Relaxed structures from a DFT study of a free-standing 1.18 nm thick (111) film of Al3Sc (Pm-3m); 5 atomic layers, with 3.5 F atoms/nm² adsorbed in an ordered layer on the top face

They can include metastable forms, forms that only their symmetry keeps from distorting, and reference structures, such as a clean host or a free molecule. Many lattices were held, and may come from another functional.

A film (15 Al, 1 F and 5 Sc atoms), relaxed in PBEsol:
21
Lattice="5.7793 0 0 2.8897 5.005 0 0 0 24.4" pbc="T T F"
Al 5.784 1.7 7.357
Al 4.362 4.164 7.353
Al 7.206 4.161 7.354
Sc 2.894 1.674 7.512
Al 4.361 2.522 9.79
Al 7.202 2.521 9.789
Al 5.779 4.984 9.789
Sc 5.779 0.005 9.884
Al 1.438 0.835 12.206
Al 4.334 0.836 12.205
Al 2.887 3.342 12.205
Sc 5.777 3.34 12.175
Sc 2.885 1.67 14.536
Al 5.774 1.689 14.592
Al 4.341 4.166 14.59
Al 7.206 4.166 14.591
Al 4.382 2.55 16.897
Al 7.159 2.547 16.896
Al 5.768 4.937 16.895
Sc 5.769 0.012 17.195
F 5.742 0.066 19.041

A film (15 Al, 1 F and 5 Sc atoms), relaxed in PBEsol:
21
Lattice="5.7793 0 0 2.8897 5.0051 0 0 0 24.4" pbc="T T F"
Al 5.764 1.699 7.398
Al 4.34 4.157 7.407
Al 7.189 4.161 7.391
Sc 2.872 1.671 7.565
Al 4.332 2.511 9.842
Al 7.171 2.519 9.831
Al 5.755 4.975 9.831
Sc 8.644 4.998 9.913
Al 1.422 0.823 12.223
Al 4.303 0.818 12.24
Al 2.852 3.322 12.233
Sc 5.748 3.327 12.235
Al 5.72 1.593 14.563
Sc 2.848 1.664 14.579
Al 4.286 4.159 14.597
Al 7.116 4.103 14.672
Al 4.471 2.396 16.895
Sc 2.8 4.841 17.004
Al 5.623 4.986 16.958
Al 1.344 2.313 17.075
F 2.115 3.366 18.359

A film (15 Al, 1 F and 5 Sc atoms), relaxed in r2SCAN:
21
Lattice="5.7793 0 0 2.8897 5.005 0 0 0 24.4" pbc="T T F"
Al 5.764 1.659 7.368
Al 4.343 4.125 7.37
Al 7.183 4.119 7.373
Sc 2.872 1.634 7.521
Al 4.336 2.482 9.809
Al 7.175 2.485 9.806
Al 5.761 4.948 9.818
Sc 2.871 4.972 9.883
Al 1.424 0.802 12.211
Al 4.314 0.796 12.22
Al 2.87 3.29 12.202
Sc 5.755 3.297 12.215
Al 7.239 4.174 14.547
Sc 2.848 1.622 14.564
Al 4.294 4.133 14.581
Al 5.758 1.716 14.663
Al 4.236 2.561 16.932
Al 5.909 4.826 16.86
Sc 0.063 0.072 17.006
Al 1.532 2.595 17.083
F 1.018 1.419 18.355

A film (15 Al, 1 F and 5 Sc atoms), relaxed in PBEsol:
21
Lattice="5.7793 0 0 2.8897 5.005 0 0 0 24.4" pbc="T T F"
Al 5.763 1.638 7.348
Al 4.338 4.095 7.354
Al 7.188 4.095 7.354
Sc 2.874 1.605 7.513
Al 4.343 2.456 9.789
Al 7.184 2.456 9.789
Al 5.763 4.913 9.78
Sc 2.874 4.941 9.864
Al 1.436 0.776 12.171
Al 4.311 0.776 12.171
Al 2.874 3.279 12.183
Sc 5.763 3.28 12.195
Sc 2.874 1.616 14.516
Al 5.763 1.576 14.512
Al 4.344 4.1 14.593
Al 7.182 4.1 14.593
Al 4.402 2.41 16.946
Al 7.125 2.41 16.946
Sc 2.874 4.933 16.903
Al 5.763 4.966 16.927
F 2.874 3.143 18.113

A film (15 Al, 1 F and 5 Sc atoms), relaxed in r2SCAN:
21
Lattice="5.7793 0 0 2.8897 5.005 0 0 0 24.4" pbc="T T F"
Al 5.763 1.634 7.346
Al 4.342 4.094 7.345
Al 7.185 4.094 7.345
Sc 2.874 1.605 7.488
Al 4.343 2.454 9.784
Al 7.184 2.454 9.784
Al 5.763 4.917 9.778
Sc 2.874 4.94 9.855
Al 1.436 0.778 12.171
Al 4.311 0.778 12.171
Al 2.874 3.277 12.182
Sc 5.763 3.281 12.196
Sc 2.874 1.615 14.523
Al 5.763 1.579 14.519
Al 4.346 4.098 14.603
Al 7.181 4.098 14.603
Sc 2.874 4.947 16.916
Al 5.763 4.964 16.928
Al 4.406 2.422 16.964
Al 7.121 2.422 16.964
F 2.874 3.116 18.095
